Relaxed crystal structures

Ba4Te2I3 (P-3m1), relaxed in vdW-DF-cx:
{"group": "P-3m1", "cell": {"a": 4.941, "c": 18.814}, "sites": [["Ba", "2c", 0, 0, 0.3144], ["Ba", "2d", "1/3", "2/3", 0.1082], ["Te", "2d", "1/3", "2/3", 0.7922], ["I", "1a", 0, 0, 0], ["I", "2d", "1/3", "2/3", 0.413]]}

Ti2Nb3Mo4 (P-3m1), relaxed in vdW-DF-cx:
{"group": "P-3m1", "cell": {"a": 4.516, "c": 8.199}, "sites": [["Ti", "2d", "1/3", "2/3", 0.2169], ["Nb", "1a", 0, 0, 0], ["Nb", "2d", "1/3", "2/3", 0.5681], ["Mo", "2c", 0, 0, 0.3355], ["Mo", "2d", "1/3", "2/3", 0.8909]]}

Sc4Mg3Cu (P4/mmm), relaxed in vdW-DF-cx:
{"group": "P4/mmm", "cell": {"a": 3.24, "c": 16.36}, "sites": [["Sc", "2g", 0, 0, 0.1348], ["Sc", "2g", 0, 0, 0.4052], ["Mg", "1c", 0.5, 0.5, 0], ["Mg", "2h", 0.5, 0.5, 0.2681], ["Cu", "1d", 0.5, 0.5, 0.5]]}

Rb3Ga2As2 (Immm), relaxed in vdW-DF-cx:
{"group": "Immm", "cell": {"a": 4.068, "b": 5.534, "c": 19.702}, "sites": [["Rb", "2a", 0, 0, 0], ["Rb", "4j", 0.5, 0, 0.1857], ["Ga", "4i", 0, 0, 0.4385], ["As", "4j", 0.5, 0, 0.3679]]}

Rb3Ga2As2 (R-3m), relaxed in vdW-DF-cx:
{"group": "R-3m", "cell": {"a": 4.14, "c": 53.541}, "sites": [["Rb", "3b", 0, 0, 0.5], ["Rb", "6c", 0, 0, 0.2507], ["Ga", "6c", 0, 0, 0.0233], ["As", "6c", 0, 0, 0.3724]]}

Rb3Ga2As2 (Immm), relaxed in LDA:
{"group": "Immm", "cell": {"a": 4.001, "b": 5.424, "c": 19.358}, "sites": [["Rb", "2a", 0, 0, 0], ["Rb", "4j", 0.5, 0, 0.186], ["Ga", "4i", 0, 0, 0.4385], ["As", "4j", 0.5, 0, 0.3677]]}

Ca3ZnAl (Cmcm), relaxed in vdW-DF-cx:
{"group": "Cmcm", "cell": {"a": 5.231, "b": 20.201, "c": 5.237}, "sites": [["Ca", "4c", 0, 0.0721, 0.25], ["Ca", "4c", 0, 0.2495, 0.25], ["Ca", "4c", 0, 0.4266, 0.25], ["Zn", "4c", 0, 0.6603, 0.25], ["Al", "4c", 0, 0.8406, 0.25]]}

Ca3ZnAl (Cmcm), relaxed in vdW-DF-cx:
{"group": "Cmcm", "cell": {"a": 4.527, "b": 15.888, "c": 8.162}, "sites": [["Ca", "4c", 0, 0.0007, 0.25], ["Ca", "8f", 0, 0.354, -0.0038], ["Zn", "4c", 0, 0.2082, 0.25], ["Al", "4c", 0, 0.7978, 0.25]]}

Ta3Si2 (P4/mbm), relaxed in vdW-DF-cx:
{"group": "P4/mbm", "cell": {"a": 6.679, "c": 3.484}, "sites": [["Ta", "2a", 0, 0, 0], ["Ta", "4h", 0.1704, 0.6704, 0.5], ["Si", "4g", 0.3715, 0.8715, 0]]}
